Relaxed structures: Pbcn W2C(111) on Fm-3m Cu(100)

1 cell of W2C(111) on 8 of Cu(100), with [10-1] along [010]; the film is strained by +4.5% and −0.5% in the plane and −1.4% along its normal. The learned potential PET-MAD placed the film on the substrate, for up to three pairs of terminations. DFT then relaxed up to 6 Å on each side of the interface, with the rest of the substrate held and the rest of the film rigid, and the same atoms of each slab alone.

The strained slab of Pbcn W2C(111) alone (16 C and 32 W atoms), relaxed in r2SCAN+rVV10:
48
Lattice="-5.0479 5.0479 0 -2.5239 -7.5718 0 0 0 24" pbc="T T F"
W -6.277 -3.638 6.493
W -3.799 -4.411 6.793
W -6.512 -1.186 7.305
C -3.616 -6.302 7.391
C -4.8 0.121 7.354
W -3.464 -1.44 7.569
W -6.167 1.624 7.899
W -3.166 1.339 8.088
C -4.588 3.002 8.133
C -3.237 -3.355 8.373
W -0.985 -0.501 8.502
W -5.407 -3.351 8.84
W -3.077 -5.177 9.377
W -5.176 -0.429 9.557
W -2.825 -2.278 10.115
W -4.823 2.494 10.267
C -1.168 -0.938 10.53
C -4.935 -2.257 10.593
W -2.614 0.656 10.754
W -7.044 -2.258 11.149
C -3.416 -5.716 11.35
C -4.69 0.671 11.312
W -4.84 -4.141 11.556
W -1.756 -4.385 11.774
W -4.525 -1.185 12.322
W -1.534 -1.467 12.56
W -4.236 1.734 13.091
W -3.719 -6.12 13.333
C -1.353 -3.317 13.52
C -5.141 -4.547 13.577
W -6.564 -2.965 13.775
W -3.438 -3.326 14.121
C -4.858 -1.731 14.321
C -1.059 -0.382 14.317
W -6.219 -0.11 14.517
W -3.197 -0.385 14.715
W -0.919 -2.245 15.277
W -2.859 2.413 15.604
W -3.093 -6.95 16.115
W -5.072 -2.098 16.349
W -2.889 -4.042 16.698
C -6.565 -0.619 16.683
C -2.7 0.652 16.651
W -4.894 0.692 16.825
W -2.578 -1.284 17.179
C -4.926 -3.949 17.3
W -4.505 3.5 17.336
C -1.172 -2.829 17.467

The interface (16 C, 56 Cu and 32 W atoms), relaxed in r2SCAN+rVV10:
104
Lattice="-5.0479 5.0479 0 -2.5239 -7.5718 0 0 0 38.4" pbc="T T F"
Cu -2.524 -5.049 7.644
Cu -5.048 -2.525 7.644
Cu -2.524 -2.525 7.644
Cu -5.048 -0.001 7.644
Cu -2.524 -0.001 7.644
Cu 0 -0.001 7.644
Cu -5.048 2.523 7.644
Cu -2.524 2.523 7.644
Cu -3.787 -3.787 9.362
Cu -1.263 -3.787 9.362
Cu -6.31 -1.263 9.362
Cu -3.787 -1.263 9.362
Cu -1.263 -1.263 9.362
Cu -3.787 1.261 9.362
Cu -1.263 1.261 9.362
Cu -3.787 3.784 9.362
Cu -2.523 -7.571 11.139
Cu -5.047 -5.047 11.139
Cu -2.523 -5.047 11.139
Cu -5.047 -2.523 11.139
Cu -2.523 -2.523 11.139
Cu -5.047 0.001 11.139
Cu -2.523 0.001 11.139
Cu -5.047 2.525 11.139
Cu -3.786 -3.786 12.893
Cu -1.262 -3.786 12.893
Cu -6.31 -1.262 12.893
Cu -3.786 -1.262 12.893
Cu -1.262 -1.262 12.893
Cu -3.786 1.262 12.893
Cu -1.262 1.262 12.893
Cu -3.786 3.786 12.893
Cu -2.523 -5.064 14.64
Cu -5.067 -5.016 14.635
Cu -2.517 -0.014 14.603
Cu -5.065 -2.487 14.741
Cu -2.493 -2.546 14.67
Cu -5.064 0.022 14.728
Cu -5.058 2.526 14.708
Cu -5.017 5.014 14.664
Cu -1.306 1.141 16.304
Cu -3.787 -3.863 16.386
Cu -3.628 -1.218 16.353
Cu -3.693 1.357 16.438
Cu -1.307 -3.78 16.527
Cu -6.501 -1.16 16.548
Cu -3.831 3.779 16.533
Cu -1.215 -1.268 16.566
Cu -5.016 -2.397 17.865
Cu -4.778 0.026 18.008
Cu -3.615 -5.321 18.297
Cu -2.682 -2.625 18.282
Cu -5.135 2.441 18.312
Cu -2.371 0.057 18.383
Cu -7.404 -2.538 18.672
Cu -5.552 -4.294 19.138
W -1.606 -4.665 19.555
W -4.408 -1.494 20.133
W -1.355 -1.679 20.384
C -6.544 -1.457 20.389
C -2.741 -0.134 20.365
W -4.118 1.372 20.733
W -3.639 -6.407 20.919
C -5.054 -4.829 21.076
C -1.235 -3.599 21.224
W -6.47 -3.262 21.409
W -3.432 -3.568 21.576
W -6.059 -0.374 22.225
W -3.154 -0.683 22.452
W -5.882 2.494 22.985
W -2.816 2.232 23.182
C -2.964 -2.558 23.379
C -4.213 3.82 23.406
W -0.587 0.352 23.628
W -5.039 -2.523 23.98
C -6.475 -0.944 24.19
C -2.684 0.372 24.197
W -2.829 -4.403 24.375
W -4.807 0.368 24.646
W -2.514 -1.484 25.172
W -4.571 3.281 25.409
W -2.244 1.429 25.937
W -6.747 -1.384 26.192
C -3.112 -4.831 26.378
C -4.385 1.434 26.383
W -4.545 -3.256 26.624
W -1.41 -3.615 26.993
C -6.616 -3.203 27.188
C -2.849 -2.04 27.188
W -4.216 -0.413 27.375
W -1.207 -0.713 27.561
W -3.947 2.517 28.141
W -3.458 -5.369 28.343
W -6.047 -2.196 29.03
W -3.077 -2.477 29.219
C -0.742 0.334 29.271
C -4.48 -0.946 29.554
W -5.898 0.648 29.602
W -2.922 0.414 29.75
W -0.571 -1.557 30.111
W -5.08 -4.421 30.306
C -2.927 -4.254 30.303
C -4.302 1.912 30.327
W -2.832 -6.19 30.862

The strained slab of Pbcn W2C(111) alone (16 C and 32 W atoms), relaxed in r2SCAN+rVV10:
48
Lattice="-5.0479 5.0479 0 -2.5239 -7.5718 0 0 0 25.6" pbc="T T F"
W -1.594 -4.669 7.213
C -6.575 -1.548 7.744
C -2.65 -0.12 7.729
W -4.374 -1.395 7.757
W -1.339 -1.72 7.945
W -4.039 1.399 8.281
W -3.61 -6.455 8.534
C -4.988 -4.825 8.524
C -6.178 1.433 8.777
W -6.376 -3.295 8.904
W -3.373 -3.571 9.035
W -6.014 -0.427 9.721
W -3.112 -0.702 9.929
W -5.845 2.525 10.493
W -2.799 2.2 10.681
C -2.932 -2.577 10.874
C -4.164 3.825 10.903
W -0.557 0.362 11.114
W -4.987 -2.54 11.504
C -6.425 -0.962 11.703
C -2.645 0.359 11.7
W -2.793 -4.414 11.893
W -4.765 0.354 12.163
W -2.474 -1.498 12.678
W -4.531 3.267 12.916
W -2.204 1.415 13.444
W -6.707 -1.398 13.699
C -3.072 -4.846 13.885
C -4.345 1.419 13.889
W -4.505 -3.27 14.13
W -1.37 -3.63 14.5
C -6.576 -3.217 14.695
C -2.809 -2.055 14.694
W -4.176 -0.428 14.881
W -1.167 -0.727 15.068
W -3.907 2.503 15.648
W -3.418 -5.384 15.849
W -6.007 -2.21 16.537
W -3.037 -2.491 16.726
C -0.702 0.319 16.778
C -4.44 -0.96 17.061
W -5.858 0.634 17.109
W -2.882 0.4 17.257
W -0.531 -1.572 17.618
W -5.04 -4.435 17.813
C -2.887 -4.268 17.81
C -4.262 1.897 17.834
W -2.791 -6.205 18.368

The interface (16 C, 56 Cu and 32 W atoms), relaxed in r2SCAN+rVV10:
104
Lattice="-5.0479 5.0479 0 -2.5239 -7.5718 0 0 0 38.4" pbc="T T F"
Cu -2.524 -5.049 7.647
Cu -5.048 -2.525 7.647
Cu -2.524 -2.525 7.647
Cu -5.048 -0.001 7.647
Cu -2.524 -0.001 7.647
Cu 0 -0.001 7.647
Cu -5.048 2.523 7.647
Cu -2.524 2.523 7.647
Cu -3.787 -3.787 9.365
Cu -1.263 -3.787 9.365
Cu -6.31 -1.263 9.365
Cu -3.787 -1.263 9.365
Cu -1.263 -1.263 9.365
Cu -3.787 1.261 9.365
Cu -1.263 1.261 9.365
Cu -3.787 3.784 9.365
Cu -2.523 -7.571 11.143
Cu -5.047 -5.047 11.143
Cu -2.523 -5.047 11.143
Cu -5.047 -2.523 11.143
Cu -2.523 -2.523 11.143
Cu -5.047 0.001 11.143
Cu -2.523 0.001 11.143
Cu -5.047 2.525 11.143
Cu -3.786 -3.786 12.897
Cu -1.262 -3.786 12.897
Cu -6.31 -1.262 12.897
Cu -3.786 -1.262 12.897
Cu -1.262 -1.262 12.897
Cu -3.786 1.262 12.897
Cu -1.262 1.262 12.897
Cu -3.786 3.786 12.897
Cu -5.034 -0.006 14.644
Cu -2.529 0.005 14.649
Cu -5.042 -5.038 14.679
Cu -2.54 -5.045 14.68
Cu -7.553 -2.506 14.68
Cu -5.01 -2.524 14.691
Cu -2.537 -2.517 14.676
Cu -5.034 2.527 14.679
Cu -6.254 -3.775 16.423
Cu -1.277 -3.792 16.378
Cu -6.216 -1.214 16.418
Cu -1.301 -1.208 16.387
Cu -3.785 1.169 16.441
Cu -3.739 -1.256 16.546
Cu -1.299 1.292 16.451
Cu -3.769 -3.775 16.556
Cu -5.114 2.528 17.944
Cu -7.533 -2.427 18.052
Cu -2.368 -5.043 18.18
Cu -5.039 -2.442 18.238
Cu -2.676 2.346 18.253
Cu -2.443 -2.562 18.4
Cu -2.379 -0.097 18.462
Cu -4.877 0.17 18.573
C -1.452 -1.389 19.967
W -4.347 3.63 20.004
W -3.774 -4.17 20.117
C -5.168 -2.626 20.16
W -6.559 -1.099 20.468
W -3.477 -1.363 20.638
C -4.892 0.229 20.737
C -3.646 -6.076 20.825
W -1.264 -3.292 21.022
W -3.25 1.516 21.248
W -0.965 -0.301 21.799
W -5.492 -3.176 22.183
W -3.185 -5.063 22.677
W -5.174 -0.247 22.862
C -1.517 -3.718 23.047
C -2.783 2.511 23.07
W -2.934 -2.139 23.273
W -4.857 2.563 23.606
C -1.239 -0.907 23.808
C -5.033 -2.114 23.89
W -2.645 0.671 24.043
W -7.174 -2.115 24.309
W -4.859 -3.977 24.85
W -1.869 -4.254 25.069
W -4.587 -1.088 25.611
W -1.546 -1.343 25.829
C -2.94 0.257 26.047
C -6.727 -1.063 26.058
W -4.349 1.844 26.277
W -3.752 -6.088 26.655
C -1.398 -3.202 26.788
C -5.189 -4.513 26.862
W -6.561 -2.898 27.094
W -3.546 -3.181 27.238
W -6.254 0.026 27.805
W -3.253 -0.272 28.017
W -0.896 -2.114 28.521
W -2.806 2.609 28.915
C -3.075 -2.114 28.981
C -4.263 4.182 29.205
W -3.176 -6.77 29.313
W -5.196 -2.022 29.437
W -2.869 -4.022 29.778
C -6.549 -0.523 30.003
C -2.72 0.815 29.958
W -4.857 0.782 30.06
W -2.484 -1.077 30.588
W -5.077 3.264 30.865

The strained slab of Pbcn W2C(111) alone (16 C and 32 W atoms), relaxed in r2SCAN+rVV10:
48
Lattice="-5.0479 5.0479 0 -2.5239 -7.5718 0 0 0 24" pbc="T T F"
C -5.029 -2.543 6.535
C -1.331 -1.433 6.635
W -4.279 3.749 6.64
W -3.622 -4.112 6.795
W -6.346 -1.013 7.162
C -3.533 -6.048 7.281
W -3.33 -1.346 7.342
C -4.696 0.31 7.31
W -1.118 -3.252 7.679
W -3.129 1.617 7.873
W -0.794 -0.225 8.378
W -5.314 -3.094 8.713
W -3.099 -4.963 9.221
W -5.096 -0.217 9.471
C -1.405 -3.658 9.681
C -2.686 2.59 9.667
W -2.826 -2.071 9.893
W -4.757 2.636 10.238
C -1.132 -0.835 10.4
C -4.921 -2.066 10.475
W -2.537 0.741 10.654
W -7.052 -2.094 10.925
W -4.776 -3.928 11.447
W -1.762 -4.202 11.673
W -4.48 -1.036 12.215
W -1.44 -1.291 12.432
C -2.833 0.31 12.65
C -6.621 -1.011 12.661
W -4.242 1.897 12.88
W -3.645 -6.036 13.259
C -1.291 -3.15 13.392
C -5.083 -4.46 13.465
W -6.455 -2.845 13.697
W -3.44 -3.129 13.842
W -6.147 0.078 14.409
W -3.146 -0.219 14.621
W -0.79 -2.062 15.125
W -2.7 2.662 15.518
C -2.969 -2.061 15.585
C -6.68 -3.337 15.809
W -3.07 -6.718 15.916
W -5.089 -1.969 16.041
W -2.762 -3.969 16.381
C -6.443 -0.471 16.606
C -2.613 0.867 16.562
W -4.751 0.834 16.663
W -2.377 -1.024 17.191
W -4.971 3.316 17.468
